Relaxed structures from a DFT study of an O vacancy in amorphous In-Ga oxide (In:Ga = 1:5)

They can include metastable forms and reference structures, such as a clean host or a free molecule. Learned potentials proposed many of the starting structures, and made any amorphous part.

A periodic cell (Ga60In12O107, charge +2), relaxed in HSE06:
179
Lattice="13.0556 0 0 0 13.0556 0 0 0 13.0556" pbc="T T T"
O 1.468 11.41 0.045
In 7.925 7.817 0.114
Ga 11.335 6.767 0.152
Ga 9.761 10.199 0.185
O 9.114 11.87 0.242
O 11.687 4.928 0.275
O 7.733 1.244 0.399
O 9.533 6.453 0.42
O 11.575 10.023 0.587
Ga 0.422 4.462 0.66
In 1.99 7.636 0.669
Ga 4.583 9.214 0.74
O 0.274 2.598 0.797
O 5.874 3.355 0.963
O 2.057 5.5 0.988
O 4.619 0.62 1.081
Ga 4.209 2.413 1.086
Ga 5.542 5.16 1.131
O 7.101 6.047 1.161
O 3.878 10.873 1.319
O 9.165 3.782 1.389
O 8.659 9.278 1.417
O 6.518 11.938 1.403
Ga 2.009 10.87 1.724
O 9.894 0.862 1.819
Ga 8.691 5.484 1.767
O 3.726 8.088 1.902
O 1.151 9.217 1.905
O 11.5 7.481 1.994
Ga 12.358 9.119 1.975
Ga 4.888 12.202 2.208
O 13.027 0.375 2.349
In 8.26 2.182 2.315
O 3.08 3.089 2.3
In 8.442 12.116 2.26
Ga 0.251 2.332 2.643
Ga 2.753 4.889 2.633
O 4.546 5.571 2.606
O 0.442 4.343 2.691
O 6.399 8.157 2.773
Ga 11.283 0.28 2.966
Ga 7.894 9.072 3.132
O 10.35 11.632 3.079
Ga 4.847 7.333 3.183
O 2.047 11.728 3.314
O 11.632 2.313 3.53
O 9.241 5.934 3.453
O 7.72 0.632 3.563
Ga 10.562 7.25 3.56
O 7.475 3.681 3.726
O 1.366 6.837 3.721
O 7.685 10.785 3.724
O 12.29 9.51 3.818
O 1.441 1.792 4.007
O 9.579 8.753 3.957
O 4.776 11.787 3.969
Ga 0.858 13.034 4.016
Ga 0.257 5.495 4.159
O 4.734 2.045 4.326
Ga 10.63 10.294 4.295
Ga 3.029 2.632 4.426
O 2.745 4.528 4.484
In 1.075 8.65 4.593
O 12.124 12.893 4.677
Ga 8.596 4.762 4.764
O 11.734 6.497 4.771
Ga 6.246 10.988 4.846
Ga 6.061 3.102 4.854
O 4.132 7.188 4.9
Ga 3.192 11.488 4.993
Ga 11.671 3.109 5.135
O 2.818 9.637 5.155
Ga 7.868 0.518 5.359
O 9.905 3.665 5.426
O 5.964 9.324 5.377
O 0.034 4.23 5.544
O 5.44 4.666 5.613
O 1.826 12.609 5.615
Ga 3.749 5.54 5.743
Ga 4.345 8.768 5.869
O 10.486 10.974 5.996
O 9.571 0.672 6.053
O 7.355 2.215 6.051
O 6.871 12.226 6.064
Ga 11.136 12.704 6.19
O 8.03 5.614 6.263
O 2.627 2.666 6.503
Ga 11.72 7.279 6.496
O 0.228 8.221 6.506
O 4.197 11.604 6.637
O 10.177 8.356 6.677
O 11.476 2.251 6.774
Ga 9.571 2.423 6.78
Ga 1.281 3.882 6.907
O 2.221 5.447 7.01
Ga 6.322 5.474 7.097
Ga 1.273 12.357 7.309
O 5.109 1.311 7.374
O 4.581 6.264 7.447
Ga 5.67 12.612 7.452
O 12.56 12.91 7.469
Ga 10.354 10.011 7.625
In 9.035 6.88 7.732
O 4.436 8.994 7.716
O 11.112 6.187 7.818
Ga 3.412 1.728 7.878
Ga 6.894 2.147 7.906
O 1.859 10.74 7.87
Ga 12.437 1.653 8.2
O 6.165 3.876 8.162
O 6.976 6.947 8.174
O 12.021 10.316 8.343
Ga 3.691 10.637 8.274
O 8.79 2.629 8.399
In 0.69 9.106 8.369
O 7.228 0.403 8.495
O 2.005 0.596 8.478
O 0.527 3.117 8.465
Ga 3.027 6.227 8.502
O 9.906 11.805 8.561
Ga 5.677 8.084 8.736
O 2.219 7.776 8.999
O 5.088 11.721 8.972
O 9.668 8.946 9.182
O 9.217 5.657 9.448
Ga 11.633 11.901 9.419
O 11.363 0.935 9.464
Ga 8.588 12.737 9.521
O 3.985 2.399 9.562
Ga 4.991 3.981 9.565
Ga 11.141 5.712 9.643
O 3.486 4.995 9.822
O 0.045 5.714 9.769
O 6.586 9.317 9.817
O 3.291 10.161 10.119
In 9.982 2.393 10.194
O 11.351 3.919 10.202
O 4.65 7.482 10.194
Ga 1.346 0.481 10.261
Ga 0.177 3.844 10.274
O 13.002 8.663 10.284
Ga 8.357 9.604 10.303
O 0.261 12.082 10.324
Ga 5.998 11.043 10.379
Ga 11.128 8.88 10.5
O 7.823 11.367 10.484
Ga 3.046 8.386 10.632
Ga 7.949 5.249 10.653
O 6.355 4.193 10.804
O 9.017 0.754 10.993
O 0.46 1.949 10.962
O 11.114 10.7 10.961
Ga 0.335 7 11.068
O 11.145 7.056 11.132
O 2.875 0.181 11.222
Ga 4.044 1.572 11.223
O 7.326 6.789 11.378
O 5.803 1.208 11.597
O 2.177 6.976 11.576
O 8.799 3.884 11.663
Ga 5.562 7.095 11.713
O 0.956 4.423 11.873
In 2.941 4.932 11.91
O 9.173 9.065 11.87
In 3.208 11.262 11.916
O 5.301 11.58 11.973
In 7.001 2.798 12.259
In 12.641 11.305 12.264
O 10.745 2.247 12.401
O 3.625 2.92 12.415
Ga 12.533 1.621 12.527
O 3.196 9.114 12.497
O 11.708 0.01 12.726
O 4.668 5.83 12.69
O 5.954 8.554 12.818
Ga 9.798 0.499 12.856
Ga 10.222 3.9 12.94
O 0.012 7.355 12.915
Ga 6.17 13.034 12.99

A periodic cell (Ga60In12O107, charge +2), relaxed in r2SCAN:
179
Lattice="13.0556 0 0 0 13.0556 0 0 0 13.0556" pbc="T T T"
O 1.489 11.363 0.045
In 7.926 7.747 0.076
Ga 9.757 10.146 0.082
O 9.086 11.811 0.223
O 11.673 4.872 0.348
O 9.535 6.356 0.404
Ga 11.34 6.7 0.407
O 11.571 9.988 0.543
Ga 0.432 4.436 0.681
In 1.944 7.66 0.682
O 0.23 2.572 0.82
Ga 4.679 9.141 0.893
O 5.766 3.33 1.02
O 2.025 5.526 1.023
Ga 4.055 2.428 1.146
O 3.977 0.634 1.181
Ga 5.518 5.144 1.195
O 7.084 6.06 1.298
O 3.934 10.868 1.307
O 9.148 3.671 1.37
O 8.692 9.199 1.367
O 6.485 12.393 1.4
Ga 2.042 10.865 1.727
O 10.063 0.783 1.778
Ga 8.673 5.386 1.786
O 3.601 8.109 1.979
O 1.104 9.235 1.987
Ga 12.292 9.171 2.002
O 11.472 7.497 2.105
Ga 4.791 12.394 2.116
In 8.437 12.297 2.214
O 13.053 0.4 2.335
O 2.999 3.235 2.378
O 6.147 8.485 2.571
Ga 0.142 2.366 2.664
O 0.33 4.352 2.702
Ga 2.717 5.064 2.725
O 4.556 5.63 2.678
Ga 11.369 12.949 2.8
In 9.302 2.388 3.017
Ga 7.807 9.171 2.993
O 10.336 11.419 2.958
Ga 4.795 7.404 3.21
O 2.001 11.725 3.317
O 11.454 2.526 3.536
O 9.275 5.885 3.456
O 1.433 6.783 3.614
Ga 10.483 7.281 3.649
O 7.638 10.898 3.581
O 8.132 0.792 3.668
O 7.576 3.738 3.768
O 12.223 9.469 3.858
O 4.757 11.881 3.89
Ga 0.864 0.027 4.036
O 9.407 8.743 3.957
O 1.338 1.871 4.055
Ga 0.21 5.551 4.125
O 4.735 2.105 4.289
Ga 10.544 10.204 4.327
Ga 3.014 2.702 4.357
In 1.129 8.651 4.475
O 2.755 4.588 4.563
O 12.071 12.884 4.593
Ga 6.211 11.055 4.729
Ga 6.099 3.132 4.809
O 11.735 6.524 4.774
Ga 8.559 4.863 4.854
Ga 3.2 11.522 4.926
O 4.175 7.224 4.952
O 2.847 9.667 5.096
Ga 11.686 3.265 5.189
O 5.985 9.373 5.269
Ga 7.926 0.545 5.442
O 9.837 3.61 5.382
O 0.07 4.334 5.563
O 1.858 12.65 5.602
O 5.492 4.688 5.664
Ga 3.806 5.572 5.797
Ga 4.375 8.848 5.855
O 10.505 10.973 5.991
O 6.861 12.244 5.999
O 7.353 2.241 6.07
O 9.609 0.683 6.211
Ga 11.16 12.703 6.185
O 8.056 5.693 6.346
O 0.356 8.205 6.424
O 2.637 2.69 6.509
Ga 11.778 7.362 6.499
O 10.184 8.354 6.514
O 4.194 11.589 6.582
O 11.53 2.386 6.793
Ga 9.632 2.45 6.871
Ga 1.35 3.968 6.9
O 2.292 5.518 7.051
Ga 6.36 5.463 7.187
Ga 1.3 12.366 7.296
O 12.619 12.975 7.327
O 5.088 1.335 7.361
Ga 5.633 12.63 7.373
O 4.638 6.321 7.543
Ga 10.3 9.976 7.584
O 4.452 9.024 7.694
O 11.14 6.207 7.755
In 9.061 6.996 7.806
Ga 3.395 1.767 7.912
Ga 6.862 2.163 7.901
O 1.866 10.768 7.939
Ga 12.647 1.696 8.077
O 6.146 3.866 8.227
O 6.998 6.881 8.311
Ga 3.711 10.652 8.28
O 7.244 0.398 8.405
In 0.802 9.037 8.368
O 11.881 9.571 8.445
O 1.935 0.648 8.469
O 8.781 2.648 8.457
O 0.616 3.211 8.466
O 10.06 11.789 8.49
Ga 3.063 6.216 8.599
Ga 5.588 7.962 8.721
O 5.074 11.789 8.923
O 9.402 8.952 8.97
O 2.284 7.798 9.052
Ga 8.562 12.599 9.324
O 11.519 1.169 9.364
O 9.262 5.638 9.445
O 3.991 2.329 9.623
Ga 11.215 5.77 9.571
Ga 4.986 3.911 9.664
O 0.151 5.785 9.76
O 6.478 9.21 9.831
O 3.462 4.925 9.864
Ga 11.265 12.388 9.893
In 10.035 2.423 10.193
O 11.394 4.005 10.25
O 4.577 7.392 10.217
Ga 11.352 9.049 10.175
O 3.519 10.169 10.178
O 0.096 12.119 10.244
Ga 1.312 0.431 10.269
Ga 0.216 3.896 10.279
Ga 8.263 9.523 10.268
Ga 5.881 10.914 10.292
O 7.738 11.325 10.341
Ga 7.964 5.185 10.606
O 0.275 8.991 10.59
O 9.611 0.316 10.692
Ga 3.042 8.422 10.729
O 11.291 7.277 10.773
O 6.369 4.134 10.867
O 0.542 1.946 10.998
O 10.984 10.712 10.969
Ga 0.274 7.124 11.089
O 2.867 0.085 11.184
Ga 3.954 1.546 11.333
O 7.306 6.684 11.398
O 8.83 3.814 11.64
O 2.131 6.996 11.634
Ga 5.545 7.054 11.714
O 5.708 1.244 11.751
O 9.042 9.03 11.835
O 0.924 4.43 11.911
In 2.91 4.959 11.957
O 5.463 11.528 11.959
In 12.756 11.051 12.114
In 3.339 11.26 12.054
O 10.787 2.178 12.339
In 6.992 2.808 12.429
Ga 12.591 1.541 12.524
O 3.508 2.939 12.457
O 3.247 9.103 12.565
O 11.789 12.938 12.61
Ga 9.869 0.399 12.748
Ga 6.548 12.905 12.682
O 8.034 1.052 12.85
O 4.656 5.828 12.753
O 5.951 8.512 12.803
Ga 10.242 3.835 12.915
O 12.97 7.336 12.959

A periodic cell (Ga60In12O107, charge +2), relaxed in HSE06:
179
Lattice="13.0556 0 0 0 13.0556 0 0 0 13.0556" pbc="T T T"
O 1.49 11.395 0.032
In 7.913 7.753 0.102
Ga 9.75 10.134 0.122
O 11.676 4.877 0.333
O 9.107 11.809 0.258
O 9.55 6.386 0.429
Ga 11.352 6.701 0.422
O 11.573 9.999 0.571
Ga 0.433 4.44 0.682
In 1.948 7.647 0.68
O 0.215 2.582 0.828
Ga 4.599 9.161 0.794
O 5.765 3.318 0.984
O 2.022 5.528 1.035
Ga 4.063 2.419 1.125
O 4.015 0.63 1.166
Ga 5.522 5.131 1.16
O 7.104 5.998 1.215
O 3.923 10.871 1.287
O 9.185 3.69 1.401
O 8.708 9.18 1.391
O 6.487 12.385 1.4
Ga 2.043 10.874 1.708
O 10.041 0.789 1.791
Ga 8.685 5.399 1.791
O 3.66 8.098 1.947
O 1.127 9.237 1.919
Ga 12.329 9.159 2.001
O 11.502 7.496 2.117
Ga 4.791 12.378 2.111
In 8.432 12.284 2.231
O 13.032 0.417 2.343
O 3.017 3.216 2.366
O 4.57 5.615 2.645
Ga 0.124 2.377 2.674
O 0.319 4.354 2.701
Ga 2.755 5.035 2.7
O 6.312 8.297 2.668
Ga 11.353 12.97 2.812
In 9.289 2.386 3.017
Ga 7.864 9.14 3.044
O 10.337 11.437 2.991
Ga 4.845 7.381 3.195
O 1.999 11.73 3.298
O 11.435 2.536 3.55
O 9.261 5.907 3.465
O 1.414 6.813 3.638
O 7.628 10.878 3.573
O 8.143 0.783 3.678
Ga 10.505 7.269 3.651
O 7.591 3.729 3.786
O 12.286 9.499 3.848
O 4.747 11.862 3.881
Ga 0.862 0.029 4.023
O 1.344 1.868 4.038
O 9.484 8.758 3.97
Ga 0.231 5.546 4.127
O 4.735 2.112 4.306
Ga 3.014 2.696 4.349
Ga 10.607 10.217 4.337
O 2.76 4.587 4.537
In 1.122 8.637 4.534
O 12.071 12.895 4.596
Ga 6.208 11.052 4.723
Ga 6.104 3.13 4.814
O 11.743 6.511 4.782
Ga 8.556 4.876 4.863
O 4.174 7.219 4.926
Ga 3.191 11.512 4.921
O 2.835 9.66 5.107
Ga 11.668 3.282 5.197
O 5.967 9.392 5.289
Ga 7.928 0.539 5.449
O 9.831 3.633 5.414
O 0.073 4.321 5.557
O 1.842 12.632 5.587
O 5.497 4.686 5.652
Ga 3.811 5.57 5.776
Ga 4.371 8.829 5.848
O 10.554 10.962 6.012
O 6.844 12.251 5.988
O 7.353 2.229 6.076
O 9.609 0.675 6.219
Ga 11.168 12.705 6.187
O 8.044 5.711 6.347
O 0.334 8.184 6.45
O 2.63 2.681 6.508
Ga 11.759 7.337 6.511
O 10.185 8.34 6.532
O 4.169 11.603 6.587
O 11.516 2.386 6.787
Ga 9.623 2.445 6.874
Ga 1.346 3.955 6.899
O 2.297 5.495 7.036
Ga 6.353 5.47 7.18
Ga 1.302 12.372 7.287
O 12.625 12.99 7.327
O 5.089 1.324 7.384
Ga 5.622 12.621 7.369
O 4.631 6.309 7.505
Ga 10.301 9.959 7.6
O 4.449 9.019 7.689
O 11.116 6.194 7.766
In 9.041 7.009 7.819
Ga 3.394 1.766 7.909
Ga 6.862 2.153 7.902
O 1.848 10.762 7.916
Ga 12.623 1.704 8.072
O 6.151 3.862 8.214
O 6.975 6.895 8.302
Ga 3.697 10.644 8.268
O 7.247 0.389 8.408
In 0.806 9.029 8.36
O 1.944 0.638 8.47
O 8.785 2.63 8.466
O 0.605 3.202 8.463
O 11.879 9.556 8.463
O 10.064 11.785 8.509
Ga 3.078 6.207 8.568
Ga 5.6 7.999 8.736
O 9.332 8.966 8.924
O 5.077 11.759 8.911
O 2.284 7.772 9.022
Ga 8.571 12.604 9.328
O 11.508 1.171 9.361
O 9.247 5.661 9.463
O 3.984 2.35 9.613
Ga 11.197 5.778 9.579
Ga 5 3.918 9.65
O 0.132 5.766 9.771
O 3.492 4.946 9.857
O 6.48 9.233 9.854
Ga 11.265 12.389 9.891
In 10.036 2.421 10.196
O 11.375 4.006 10.248
O 4.58 7.425 10.219
Ga 11.446 9.059 10.21
O 3.443 10.171 10.152
Ga 1.296 0.453 10.262
Ga 0.194 3.893 10.284
Ga 8.275 9.53 10.277
Ga 5.913 10.945 10.289
O 0.08 12.148 10.288
O 7.753 11.336 10.352
O 0.327 8.934 10.545
Ga 7.965 5.201 10.633
O 9.621 0.317 10.7
Ga 3.007 8.415 10.695
O 11.295 7.29 10.771
O 6.38 4.131 10.854
O 0.515 1.957 10.999
O 11.027 10.705 10.986
Ga 0.282 7.094 11.089
O 2.85 0.113 11.174
Ga 3.947 1.562 11.315
O 7.301 6.7 11.411
O 2.14 6.986 11.637
O 5.694 1.25 11.736
O 8.821 3.825 11.661
Ga 5.54 7.06 11.71
O 0.933 4.425 11.911
In 2.911 4.956 11.934
O 9.017 9.05 11.861
O 5.426 11.543 11.94
In 3.299 11.274 11.991
In 12.717 11.147 12.193
O 10.768 2.189 12.339
In 6.986 2.803 12.402
O 3.5 2.942 12.447
Ga 12.571 1.574 12.529
O 3.2 9.121 12.53
O 4.653 5.815 12.726
Ga 6.502 12.919 12.696
O 11.768 12.98 12.658
Ga 9.843 0.406 12.761
O 8.009 1.045 12.831
O 5.936 8.503 12.827
Ga 10.237 3.842 12.925
O 12.976 7.327 12.953

A periodic cell (Ga60In12O107, charge +2), relaxed in r2SCAN:
179
Lattice="13.0556 0 0 0 13.0556 0 0 0 13.0556" pbc="T T T"
O 7.869 1.068 0.072
In 7.98 7.704 0.08
O 1.459 11.358 0.071
Ga 11.325 6.739 0.195
Ga 9.743 10.162 0.224
O 9.099 11.823 0.195
O 11.713 4.916 0.346
O 9.516 6.262 0.444
O 11.579 9.991 0.545
Ga 0.447 4.449 0.624
In 1.974 7.678 0.671
O 0.243 2.584 0.763
Ga 4.716 9.19 0.901
O 4.564 0.666 1.041
O 5.828 3.424 0.991
O 2.048 5.509 0.961
Ga 4.184 2.462 1.116
Ga 5.529 5.224 1.186
O 3.896 10.893 1.326
O 9.098 3.687 1.365
O 7.085 6.139 1.419
O 8.65 9.176 1.383
O 6.501 12.04 1.424
O 10.041 0.73 1.789
Ga 2.028 10.87 1.762
Ga 8.65 5.37 1.894
O 3.598 8.143 1.947
O 11.419 7.506 1.982
Ga 12.291 9.142 2.003
O 1.101 9.25 2.031
Ga 4.849 12.293 2.191
In 8.421 12.275 2.211
O 13.037 0.42 2.317
O 3.06 3.165 2.332
Ga 0.13 2.365 2.618
O 4.501 5.645 2.641
O 6.087 8.559 2.605
O 0.447 4.336 2.687
Ga 2.673 4.988 2.677
Ga 11.375 12.854 2.705
O 10.344 11.315 2.826
In 9.272 2.324 2.922
Ga 7.785 9.164 3.032
Ga 4.754 7.413 3.19
O 2.057 11.807 3.318
O 11.405 2.623 3.451
O 9.357 5.817 3.535
O 1.391 6.776 3.608
Ga 10.506 7.284 3.576
O 8.135 0.743 3.698
O 7.695 10.878 3.662
O 7.761 3.678 3.877
O 12.18 9.395 3.868
Ga 0.84 0.035 4.041
O 1.378 1.849 3.978
O 9.41 8.722 3.959
O 4.758 11.872 3.966
Ga 0.198 5.517 4.13
O 4.786 2.128 4.275
Ga 3.047 2.676 4.336
Ga 10.528 10.238 4.322
O 2.759 4.557 4.524
In 1.115 8.635 4.478
O 12.091 12.623 4.498
Ga 6.159 3.139 4.828
O 11.717 6.517 4.755
Ga 6.248 11.053 4.784
O 4.12 7.25 4.919
Ga 8.78 4.753 4.993
Ga 3.169 11.539 4.999
O 2.822 9.677 5.122
Ga 11.751 3.096 5.179
O 5.986 9.377 5.334
Ga 7.967 0.573 5.494
O 0.033 4.325 5.575
O 5.541 4.754 5.556
Ga 3.822 5.569 5.735
O 1.738 12.605 5.658
O 10.075 3.639 5.816
Ga 4.361 8.843 5.87
O 10.411 11.103 5.939
O 6.884 12.257 6.03
O 12.281 1.661 6.139
O 7.297 2.228 6.098
Ga 11.251 12.871 6.126
O 9.648 0.794 6.257
O 8.106 5.663 6.38
O 0.325 8.135 6.42
O 2.65 2.666 6.47
Ga 11.75 7.305 6.475
O 10.196 8.392 6.568
O 4.167 11.638 6.641
Ga 1.364 3.948 6.842
O 2.312 5.495 7.005
Ga 6.355 5.494 7.135
Ga 9.627 2.434 7.196
O 5.077 1.292 7.441
Ga 1.218 12.316 7.363
Ga 5.688 12.606 7.434
O 4.646 6.364 7.45
Ga 10.338 10.032 7.503
O 4.463 9.057 7.713
O 12.476 12.809 7.732
In 9.068 6.985 7.816
Ga 12.622 1.742 7.934
Ga 3.373 1.751 7.887
Ga 6.784 2.174 7.929
O 11.143 6.315 7.888
O 1.845 10.72 7.924
O 5.973 3.898 8.112
O 12.056 10.144 8.171
O 7.007 6.94 8.271
In 0.732 8.978 8.314
Ga 3.685 10.668 8.308
O 7.292 0.378 8.412
O 0.568 3.235 8.42
O 1.904 0.651 8.46
O 10.931 2.052 8.473
Ga 3.093 6.253 8.516
O 10.005 11.738 8.545
O 8.466 2.839 8.564
Ga 5.665 8.078 8.724
O 2.282 7.796 9.02
O 5.099 11.749 8.971
O 9.647 8.904 9.134
Ga 11.744 11.587 9.319
Ga 8.659 12.703 9.415
O 9.232 5.637 9.46
O 3.88 2.402 9.595
Ga 4.936 3.961 9.606
Ga 11.147 5.746 9.699
O 3.468 5.023 9.847
O 0.062 5.749 9.757
O 6.588 9.316 9.824
In 9.884 2.594 10.217
Ga 0.154 3.874 10.249
O 4.647 7.491 10.194
O 3.322 10.199 10.159
Ga 1.31 0.489 10.26
O 12.974 8.63 10.253
Ga 8.367 9.603 10.294
O 0.209 12.089 10.31
Ga 6.025 11.053 10.36
O 7.861 11.385 10.443
O 11.342 4.051 10.475
Ga 11.084 8.797 10.531
Ga 7.888 5.211 10.583
O 9.448 0.642 10.746
Ga 3.073 8.426 10.681
O 0.221 1.894 10.816
O 6.322 4.159 10.811
O 11.149 10.623 10.897
Ga 0.351 7.006 11.084
O 11.114 7.027 11.203
O 2.813 0.181 11.252
Ga 3.99 1.586 11.27
O 7.311 6.736 11.387
O 5.756 1.276 11.597
O 2.179 7.007 11.591
O 8.755 3.905 11.674
Ga 5.558 7.147 11.72
O 0.98 4.375 11.843
O 9.219 9.03 11.844
In 2.956 4.963 11.939
In 3.268 11.258 12.005
O 5.362 11.605 11.962
In 12.639 11.282 12.243
O 10.671 2.259 12.426
In 7.001 2.822 12.389
O 3.565 2.946 12.448
Ga 12.442 1.631 12.507
O 3.292 9.106 12.543
Ga 9.725 0.466 12.705
O 4.682 5.893 12.732
O 11.69 13.038 12.73
O 6.016 8.567 12.825
Ga 10.204 3.97 12.933
O 0.002 7.369 12.932
Ga 6.249 13.042 12.911

A periodic cell (Ga60In12O107, charge +2), relaxed in HSE06:
179
Lattice="13.0556 0 0 0 13.0556 0 0 0 13.0556" pbc="T T T"
O 7.856 1.062 0.035
O 1.463 11.389 0.047
In 7.963 7.72 0.111
Ga 11.323 6.739 0.197
O 9.113 11.821 0.222
O 11.704 4.916 0.329
Ga 9.747 10.156 0.253
O 9.52 6.304 0.468
Ga 0.439 4.453 0.625
O 11.585 10.002 0.566
In 1.976 7.664 0.671
O 0.225 2.593 0.767
Ga 4.648 9.204 0.818
O 4.558 0.654 1.039
O 5.817 3.404 0.957
O 2.043 5.508 0.969
Ga 4.179 2.445 1.094
Ga 5.532 5.202 1.158
O 3.891 10.891 1.316
O 9.13 3.7 1.392
O 7.093 6.092 1.366
O 8.669 9.166 1.412
O 6.504 12.061 1.425
Ga 2.024 10.879 1.734
O 10.027 0.738 1.793
Ga 8.663 5.383 1.89
O 3.648 8.119 1.911
O 11.445 7.503 1.994
Ga 12.327 9.128 1.995
O 1.125 9.248 1.952
Ga 4.849 12.279 2.185
In 8.42 12.268 2.223
O 13.027 0.432 2.316
O 3.068 3.143 2.321
Ga 0.124 2.373 2.622
O 4.513 5.627 2.614
O 0.436 4.342 2.687
Ga 2.708 4.956 2.652
O 6.2 8.44 2.683
Ga 11.366 12.875 2.707
O 10.346 11.337 2.846
In 9.271 2.324 2.927
Ga 7.832 9.145 3.079
Ga 4.797 7.39 3.173
O 2.047 11.796 3.301
O 11.4 2.625 3.457
O 9.341 5.834 3.543
O 1.367 6.816 3.644
Ga 10.52 7.275 3.577
O 8.154 0.74 3.704
O 7.686 10.872 3.659
O 7.769 3.667 3.891
O 12.246 9.438 3.852
Ga 0.841 0.03 4.024
O 1.38 1.844 3.969
O 9.477 8.739 3.977
O 4.75 11.856 3.957
Ga 0.213 5.523 4.131
O 4.777 2.138 4.289
Ga 3.041 2.673 4.338
Ga 10.588 10.256 4.32
O 2.761 4.561 4.501
In 1.101 8.634 4.544
O 12.09 12.645 4.494
Ga 6.158 3.139 4.83
O 11.721 6.523 4.769
Ga 6.246 11.055 4.782
O 4.132 7.246 4.897
Ga 8.773 4.757 4.998
Ga 3.164 11.526 4.994
O 2.816 9.668 5.137
Ga 11.743 3.106 5.179
O 5.981 9.402 5.372
Ga 7.966 0.574 5.494
O 0.034 4.322 5.568
O 5.541 4.751 5.55
O 1.73 12.586 5.641
Ga 3.823 5.571 5.718
O 10.068 3.637 5.819
Ga 4.366 8.826 5.863
O 10.459 11.093 5.95
O 6.868 12.271 6.021
O 12.26 1.674 6.143
O 7.286 2.219 6.096
Ga 11.257 12.876 6.125
O 9.645 0.784 6.265
O 8.103 5.663 6.387
O 2.64 2.67 6.472
Ga 11.727 7.295 6.495
O 0.293 8.139 6.458
O 10.18 8.385 6.61
O 4.15 11.651 6.642
Ga 1.353 3.947 6.847
O 2.309 5.486 6.995
Ga 6.348 5.5 7.126
Ga 9.635 2.426 7.195
O 4.634 6.348 7.422
Ga 1.222 12.322 7.352
Ga 5.679 12.608 7.43
O 5.074 1.291 7.467
Ga 10.347 10.03 7.515
O 4.455 9.044 7.711
O 12.485 12.817 7.723
In 9.052 6.978 7.829
Ga 12.61 1.744 7.929
Ga 3.37 1.76 7.886
Ga 6.789 2.173 7.924
O 11.119 6.302 7.899
O 1.839 10.724 7.916
O 5.988 3.903 8.112
O 6.991 6.967 8.241
O 12.056 10.14 8.2
In 0.739 8.989 8.327
Ga 3.683 10.662 8.291
O 7.291 0.375 8.409
O 0.559 3.229 8.421
O 1.906 0.652 8.454
O 10.928 2.047 8.479
Ga 3.099 6.251 8.495
O 8.473 2.823 8.559
O 10.009 11.732 8.559
Ga 5.682 8.116 8.736
O 2.279 7.783 9.014
O 5.109 11.722 8.955
O 9.653 8.915 9.161
Ga 11.741 11.582 9.333
Ga 8.66 12.709 9.411
O 9.214 5.652 9.48
O 3.874 2.428 9.587
Ga 4.949 3.972 9.599
Ga 11.131 5.749 9.712
O 3.497 5.048 9.846
O 0.042 5.74 9.775
O 6.607 9.333 9.835
O 3.291 10.197 10.14
Ga 1.294 0.499 10.247
In 9.876 2.591 10.214
O 4.662 7.52 10.199
O 12.982 8.611 10.244
Ga 0.135 3.871 10.256
Ga 8.383 9.62 10.319
O 0.187 12.11 10.32
Ga 6.036 11.066 10.357
O 7.864 11.399 10.447
O 11.325 4.045 10.464
Ga 11.102 8.796 10.516
Ga 7.896 5.216 10.622
O 9.447 0.647 10.74
Ga 3.068 8.421 10.662
O 0.221 1.901 10.828
O 6.336 4.152 10.806
O 11.171 10.607 10.912
Ga 0.353 6.999 11.087
O 2.805 0.195 11.224
O 11.108 7.04 11.203
Ga 3.976 1.601 11.252
O 7.309 6.738 11.415
O 5.731 1.275 11.597
O 2.182 7.009 11.594
O 8.754 3.897 11.693
Ga 5.557 7.137 11.722
O 0.98 4.375 11.844
In 2.947 4.962 11.923
O 9.193 9.047 11.877
O 5.341 11.607 11.949
In 3.243 11.277 11.955
In 12.629 11.296 12.26
O 10.668 2.25 12.422
In 6.99 2.806 12.366
O 3.547 2.946 12.439
Ga 12.437 1.631 12.512
O 3.255 9.128 12.517
Ga 9.714 0.459 12.701
O 4.677 5.87 12.709
O 11.684 13.043 12.731
O 5.996 8.555 12.841
Ga 10.206 3.945 12.946
O 0.004 7.346 12.93
Ga 6.228 13.045 12.911
